Relaxed structures: Pm-3m MgPd(110) on F-43m CdS(110)

11 cells of MgPd(110) on 6 of CdS(110), with [1-13] along [1-1-1]; the film is strained by −2.6% and −2.6% in the plane and +2.1% along its normal. The learned potential PET-MAD placed the film on the substrate, for up to three pairs of terminations. DFT then relaxed up to 6 Å on each side of the interface, with the rest of the substrate held and the rest of the film rigid, and the same atoms of each slab alone.

The interface (66 Cd, 66 Mg, 66 Pd and 66 S atoms), relaxed in r2SCAN+rVV10:
264
Lattice="8.2902 5.862 0 -8.2902 11.7241 0 0 0 48" pbc="T T F"
S 2.08 1.59 6.726
S -2.065 7.452 6.726
S 2.08 7.452 6.726
S 6.225 7.452 6.726
S -2.065 13.314 6.726
S 2.08 13.314 6.726
Cd 0.007 0.443 7.375
Cd -4.138 6.305 7.375
Cd 0.007 6.305 7.375
Cd 4.152 6.305 7.375
Cd -4.138 12.167 7.375
Cd 0.007 12.167 7.375
Cd -2.067 2.965 8.823
Cd 2.078 2.965 8.823
Cd -6.213 8.827 8.823
Cd -2.067 8.827 8.823
Cd 2.078 8.827 8.823
Cd -2.067 14.689 8.823
S 0.005 4.418 8.992
S 4.151 4.418 8.992
S -4.14 10.28 8.992
S 0.005 10.28 8.992
S 4.151 10.28 8.992
S 0.005 16.142 8.992
S 2.076 1.511 10.964
S -2.069 7.373 10.964
S 2.076 7.373 10.964
S 6.221 7.373 10.964
S -2.069 13.235 10.964
S 2.076 13.235 10.964
Cd 0.003 0.048 11.058
Cd -4.142 5.91 11.058
Cd 0.003 5.91 11.058
Cd 4.149 5.91 11.058
Cd -4.142 11.772 11.058
Cd 0.003 11.772 11.058
Cd -2.073 2.931 13.068
Cd 2.073 2.931 13.068
S 0 4.397 13.068
S 4.145 4.396 13.068
Cd -6.218 8.793 13.068
Cd -2.072 8.793 13.068
Cd 2.073 8.793 13.068
S -4.145 10.259 13.068
S 0 10.258 13.068
S 4.145 10.259 13.068
Cd -2.073 14.655 13.068
S 0 16.121 13.068
Cd 0 0 15.141
S 2.073 1.466 15.141
Cd -4.145 5.862 15.141
Cd 0 5.862 15.141
Cd 4.145 5.862 15.141
S -2.073 7.328 15.141
S 2.073 7.328 15.141
S 6.218 7.327 15.141
Cd -4.145 11.724 15.141
Cd 0 11.724 15.141
S -2.073 13.19 15.141
S 2.072 13.19 15.141
Cd -2.073 2.931 17.213
Cd 2.073 2.931 17.213
S 0 4.397 17.213
S 4.145 4.396 17.213
Cd -6.218 8.793 17.213
Cd -2.072 8.793 17.213
Cd 2.073 8.793 17.213
S -4.145 10.259 17.213
S 0 10.258 17.213
S 4.145 10.259 17.213
Cd -2.073 14.655 17.213
S 0 16.121 17.213
Cd 0 0 19.286
S 2.073 1.466 19.286
Cd -4.145 5.862 19.286
Cd 0 5.862 19.286
Cd 4.145 5.862 19.286
S -2.073 7.328 19.286
S 2.073 7.328 19.286
S 6.218 7.327 19.286
Cd -4.145 11.724 19.286
Cd 0 11.724 19.286
S -2.073 13.19 19.286
S 2.072 13.19 19.286
Cd -2.073 2.931 21.358
Cd 2.073 2.931 21.358
S 0 4.397 21.358
S 4.145 4.396 21.358
Cd -6.218 8.793 21.358
Cd -2.072 8.793 21.358
Cd 2.073 8.793 21.358
S -4.145 10.259 21.358
S 0 10.258 21.358
S 4.145 10.259 21.358
Cd -2.073 14.655 21.358
S 0 16.121 21.358
Cd -4.175 6.007 23.327
S 6.234 7.187 23.275
S -6.191 13.016 23.258
Cd 4.123 5.818 23.446
Cd 0.032 5.958 23.372
Cd -0.041 11.81 23.374
S -2.053 7.375 23.48
S 2.12 7.37 23.46
Cd -4.07 11.637 23.472
S -2.123 13.246 23.482
S 2.025 13.266 23.483
Cd 0.014 17.462 23.502
Cd -2.095 3.013 25.078
Cd 2.117 2.841 25.167
S 0.024 4.346 25.337
S -0.038 10.284 25.395
S 4.169 10.385 25.385
Cd 2.094 8.928 25.466
S -4.146 10.133 25.494
S 4.066 4.408 25.556
Cd -2.13 14.641 25.625
S -0.072 16.104 25.607
Cd -2.032 8.703 25.659
Cd 2.009 14.608 25.676
S 5.918 7.563 27.227
S 1.881 1.38 27.259
Cd 3.79 6.094 27.421
Cd -4.368 11.42 27.634
Cd 0.676 3.843 27.731
Cd -3.308 4.745 27.741
Cd 7.817 5.883 27.669
S 1.864 7.729 27.717
Cd 0.026 11.223 27.69
S -2.133 13.187 27.719
S 1.833 13.346 27.874
S -1.818 7.941 28.092
Mg -0.371 14.239 29.249
Mg 0.232 6.775 29.396
Mg 2.628 1.97 29.619
Mg 5.637 7.315 29.711
Mg -3.487 8.946 29.677
Mg 1.893 9.402 29.666
Mg 3.245 12.101 29.73
Pd -0.735 9.382 29.825
Mg 4.166 4.599 29.936
Pd -2.438 6.337 29.879
Mg -7.12 10.997 29.926
Mg -1.995 11.621 29.856
Mg -1.159 4.073 29.982
Pd 2.994 6.956 30.009
Pd -3.026 13.998 30.043
Pd -0.005 1.681 30.066
Pd 1.496 4.404 30.128
Pd 6.831 4.889 30.055
Pd 2.161 14.469 30.092
Pd 4.471 9.716 30.182
Pd -4.566 11.283 30.243
Pd 0.68 11.807 30.202
Mg -1.544 7.84 32.038
Pd 1.078 8.057 32.015
Pd 3.356 3.267 32.138
Pd -0.384 5.486 32.132
Pd 4.902 5.984 32.144
Pd -4.161 7.555 32.086
Pd -1.12 12.919 32.149
Mg 0.714 3.027 32.236
Mg 7.547 6.221 32.22
Mg 3.703 8.329 32.234
Pd 6.352 8.591 32.179
Pd -2.676 10.211 32.179
Mg -0.046 10.446 32.224
Pd 2.606 10.746 32.165
Pd -6.393 12.378 32.187
Mg -2.283 15.28 32.22
Pd 0.338 15.503 32.16
Mg -3.024 5.187 32.252
Mg 2.261 5.712 32.252
Mg -5.324 9.913 32.295
Mg -3.746 12.656 32.272
Mg 1.51 13.153 32.284
Mg -1.15 4.105 34.419
Mg 4.129 4.621 34.422
Pd 6.766 4.889 34.446
Pd -2.257 6.517 34.445
Mg 0.367 6.77 34.407
Mg 5.637 7.285 34.448
Mg -3.411 8.875 34.417
Pd -0.783 9.133 34.439
Mg 1.856 9.401 34.406
Mg -7.179 11.01 34.423
Mg -1.891 11.552 34.424
Mg 3.391 12.075 34.426
Mg -0.394 14.209 34.445
Pd -0.018 1.695 34.475
Mg 2.621 1.961 34.452
Pd 1.49 4.357 34.458
Pd 3.005 7.017 34.486
Pd -6.046 8.601 34.518
Pd 4.505 9.68 34.466
Pd -4.536 11.284 34.485
Pd 0.741 11.799 34.472
Pd -3.029 13.959 34.489
Pd -1.894 2.752 36.712
Mg 0.744 3.019 36.712
Pd 3.382 3.285 36.712
Mg -3.024 5.15 36.712
Pd -0.387 5.417 36.712
Mg 2.251 5.683 36.712
Pd 4.889 5.95 36.712
Mg 7.527 6.216 36.712
Pd -4.155 7.549 36.712
Mg -1.517 7.815 36.712
Pd 1.121 8.081 36.712
Mg 3.759 8.348 36.712
Mg -5.285 9.947 36.712
Pd -2.648 10.213 36.712
Mg -0.01 10.48 36.712
Pd 2.628 10.746 36.712
Pd -6.416 12.345 36.712
Mg -3.778 12.611 36.712
Pd -1.14 12.878 36.712
Mg 1.498 13.144 36.712
Mg -2.271 15.276 36.712
Pd 0.367 15.542 36.712
Mg 2.625 1.955 38.936
Mg -1.143 4.086 38.936
Mg 4.133 4.619 38.936
Mg 0.364 6.751 38.936
Mg 5.64 7.284 38.936
Mg -3.404 8.882 38.936
Mg 1.872 9.415 38.936
Mg -7.172 11.014 38.936
Mg -1.897 11.547 38.936
Mg 3.379 12.08 38.936
Mg -0.389 14.212 38.936
Pd -0.011 1.689 38.972
Pd 1.496 4.353 38.972
Pd 6.772 4.886 38.972
Pd -2.272 6.485 38.972
Pd 3.003 7.018 38.972
Pd -6.04 8.616 38.972
Pd -0.765 9.149 38.972
Pd 4.511 9.682 38.972
Pd -4.533 11.281 38.972
Pd 0.742 11.814 38.972
Pd -3.026 13.946 38.972
Pd -1.902 2.761 41.071
Pd 3.374 3.294 41.071
Pd -0.394 5.425 41.071
Pd 4.881 5.958 41.071
Pd -4.163 7.557 41.071
Pd 1.113 8.09 41.071
Pd -2.655 10.221 41.071
Pd 2.62 10.754 41.071
Pd -6.424 12.353 41.071
Pd -1.148 12.886 41.071
Pd 0.359 15.55 41.071
Mg 0.736 3.029 41.34
Mg -3.032 5.16 41.34
Mg 2.243 5.693 41.34
Mg 7.519 6.226 41.34
Mg -1.525 7.825 41.34
Mg 3.751 8.358 41.34
Mg -5.293 9.957 41.34
Mg -0.018 10.489 41.34
Mg -3.786 12.621 41.34
Mg 1.49 13.154 41.34
Mg -2.279 15.286 41.34

The strained slab of Pm-3m MgPd(110) alone (66 Mg and 66 Pd atoms), relaxed in r2SCAN+rVV10:
132
Lattice="8.2902 5.862 0 -8.2902 11.7241 0 0 0 25.6" pbc="T T F"
Mg 2.619 1.961 6.954
Mg -1.148 4.092 6.954
Mg 4.127 4.625 6.953
Mg 0.357 6.758 6.954
Mg 5.633 7.29 6.954
Mg -3.409 8.888 6.954
Mg 1.867 9.421 6.954
Mg -7.178 11.02 6.953
Mg -1.903 11.554 6.953
Mg 3.372 12.087 6.953
Mg -0.395 14.218 6.954
Pd -0.019 1.694 7.318
Pd 1.49 4.36 7.318
Pd 6.765 4.892 7.318
Pd -2.28 6.489 7.318
Pd 2.996 7.022 7.318
Pd -6.047 8.623 7.318
Pd -0.771 9.156 7.318
Pd 4.505 9.69 7.318
Pd -4.541 11.286 7.318
Pd 0.734 11.818 7.318
Pd -3.033 13.951 7.318
Pd -1.9 2.759 9.365
Pd 3.375 3.292 9.364
Pd -0.393 5.423 9.365
Pd 4.883 5.956 9.364
Pd -4.161 7.555 9.364
Pd 1.114 8.088 9.364
Pd -2.654 10.22 9.364
Pd 2.622 10.752 9.364
Pd -6.422 12.351 9.364
Pd -1.147 12.884 9.364
Pd 0.361 15.549 9.364
Mg 0.738 3.025 9.452
Mg -3.031 5.157 9.454
Mg 2.245 5.69 9.454
Mg 7.521 6.222 9.453
Mg -1.523 7.821 9.452
Mg 3.752 8.354 9.452
Mg -5.291 9.953 9.453
Mg -0.016 10.486 9.454
Mg -3.784 12.617 9.453
Mg 1.491 13.15 9.452
Mg -2.277 15.282 9.453
Mg 2.624 1.958 11.643
Mg -1.145 4.089 11.643
Mg 4.131 4.622 11.643
Mg 0.363 6.754 11.643
Mg 5.638 7.287 11.643
Mg -3.406 8.886 11.643
Mg 1.87 9.419 11.643
Mg -7.174 11.017 11.643
Mg -1.898 11.55 11.643
Mg 3.377 12.083 11.643
Mg -0.391 14.215 11.643
Pd -0.014 1.691 11.699
Pd 1.493 4.356 11.699
Pd 6.769 4.889 11.699
Pd -2.275 6.488 11.699
Pd 3.001 7.021 11.699
Pd -6.043 8.619 11.699
Pd -0.768 9.152 11.699
Pd 4.508 9.685 11.699
Pd -4.536 11.284 11.699
Pd 0.74 11.817 11.699
Pd -3.029 13.948 11.699
Pd -1.896 2.755 13.93
Mg 0.742 3.022 13.93
Pd 3.379 3.288 13.93
Mg -3.027 5.153 13.93
Pd -0.389 5.42 13.93
Mg 2.249 5.686 13.93
Pd 4.887 5.953 13.93
Mg 7.525 6.219 13.93
Pd -4.157 7.552 13.93
Mg -1.519 7.818 13.93
Pd 1.119 8.084 13.93
Mg 3.756 8.351 13.93
Mg -5.288 9.95 13.93
Pd -2.65 10.216 13.93
Mg -0.012 10.483 13.93
Pd 2.626 10.749 13.93
Pd -6.418 12.348 13.93
Mg -3.78 12.614 13.93
Pd -1.142 12.881 13.93
Mg 1.495 13.147 13.93
Mg -2.273 15.279 13.93
Pd 0.365 15.545 13.93
Pd -0.013 1.692 16.19
Mg 2.623 1.958 16.154
Mg -1.145 4.089 16.154
Pd 1.494 4.356 16.19
Mg 4.13 4.622 16.154
Pd 6.769 4.889 16.19
Pd -2.275 6.488 16.19
Mg 0.362 6.754 16.154
Pd 3.001 7.021 16.19
Mg 5.638 7.287 16.154
Pd -6.043 8.619 16.19
Mg -3.406 8.885 16.154
Pd -0.767 9.152 16.19
Mg 1.869 9.418 16.154
Pd 4.508 9.685 16.19
Mg -7.174 11.017 16.154
Pd -4.535 11.284 16.19
Mg -1.899 11.55 16.154
Pd 0.74 11.817 16.19
Mg 3.377 12.083 16.154
Pd -3.028 13.949 16.19
Mg -0.391 14.215 16.154
Pd -1.904 2.764 18.289
Pd 3.372 3.297 18.289
Pd -0.397 5.428 18.289
Pd 4.879 5.961 18.289
Pd -4.165 7.56 18.289
Pd 1.111 8.093 18.289
Pd -2.658 10.224 18.289
Pd 2.618 10.757 18.289
Pd -6.426 12.356 18.289
Pd -1.15 12.889 18.289
Pd 0.357 15.553 18.289
Mg 0.734 3.032 18.558
Mg -3.035 5.163 18.558
Mg 2.241 5.696 18.558
Mg 7.517 6.229 18.558
Mg -1.527 7.828 18.558
Mg 3.748 8.361 18.558
Mg -5.296 9.96 18.558
Mg -0.02 10.492 18.558
Mg -3.788 12.624 18.558
Mg 1.487 13.157 18.558
Mg -2.281 15.289 18.558
